Relaxed structures: Al0.3125Ga0.6875As/In0.3125Al0.6875P on GaAs(001)

Each layer is strained to the substrate's lattice, and an alloy is one quasirandom cell.

A superlattice of the two layers (Al24As24Ga15In9P24), relaxed in r2SCAN:
96
Lattice="7.9917 0 0 0 7.9917 0 0 0 33.5543" pbc="T T T"
Al 0.023 4.012 0.733
Al 0.025 7.973 0.701
Al 3.973 7.974 0.744
Ga 3.97 4.012 0.762
As 6.005 0.001 2.105
As 6.001 3.993 2.126
As 1.988 4.014 2.178
As 1.988 7.973 2.157
Al 5.996 1.991 3.531
Ga 5.996 5.996 3.532
Ga 1.996 1.993 3.554
Ga 1.996 5.998 3.585
As 4.003 1.995 4.95
As 7.984 1.997 4.954
As 4.009 5.996 4.961
As 7.978 5.994 4.965
Ga 3.998 0.001 6.365
Ga 7.988 0.001 6.366
Ga 3.998 3.994 6.364
Ga 7.988 3.995 6.364
As 1.997 0.001 7.771
As 5.993 0.001 7.776
As 1.995 3.995 7.773
As 5.995 3.994 7.779
Al 1.992 1.997 9.182
Ga 5.995 1.996 9.185
Ga 1.994 5.995 9.18
Ga 5.996 5.995 9.186
As 3.994 1.993 10.583
As 7.991 1.987 10.602
As 0 6.004 10.607
As 3.994 5.999 10.589
Al 4.001 0.003 12
Al 7.984 0.002 12.037
Ga 3.999 3.995 11.986
Al 7.982 3.993 11.991
As 2.019 0.012 13.418
As 5.97 0.003 13.442
As 1.998 3.987 13.381
As 5.988 3.989 13.404
Ga 2.023 2.017 14.832
Al 5.965 2.013 14.846
Ga 2.021 5.978 14.789
Ga 5.966 5.974 14.833
As 0.002 2.001 16.185
As 0.021 5.991 16.153
As 3.99 2.102 16.289
As 3.968 5.894 16.253
In 0.031 4.011 17.8
Al 3.966 4.014 17.812
In 0.036 7.976 17.795
In 3.964 7.977 17.79
P 5.898 4.092 19.174
P 2.094 3.995 19.294
P 5.995 7.9 19.259
P 2.001 0.005 19.381
In 5.979 2.018 20.63
Al 2.014 5.981 20.638
Al 5.98 5.979 20.593
Al 2.014 2.014 20.653
P 4.019 5.993 21.944
P 7.971 5.98 21.922
P 0.092 2.007 22.046
P 3.903 1.999 22.07
Al 4.002 4.029 23.297
Al 7.986 4.027 23.294
Al 4.001 7.958 23.299
Al 7.986 7.957 23.296
P 5.982 -0.001 24.645
P 5.994 3.996 24.623
P 1.999 4.108 24.554
P 2.008 7.882 24.577
In 2.019 2.013 25.966
Al 5.978 2.013 25.972
Al 2.013 5.98 25.965
Al 5.979 5.979 25.961
P 0.009 5.993 27.215
P 7.892 1.995 27.333
P 3.987 5.895 27.3
P 4.1 2.096 27.417
In 0.004 4.032 28.799
Al 4 4.032 28.786
In 0.007 7.951 28.8
In 3.998 7.956 28.787
P 2.104 4 30.243
P 5.892 4.119 30.197
P 2.008 0.001 30.344
P 5.993 7.875 30.299
Al 2.021 2.022 31.604
In 5.975 2.026 31.616
Al 2.022 5.973 31.604
Al 5.975 5.97 31.649
P 0.015 5.971 32.924
P 0.108 2.017 33.001
P 3.892 2.003 33.044
P 3.984 5.987 32.968
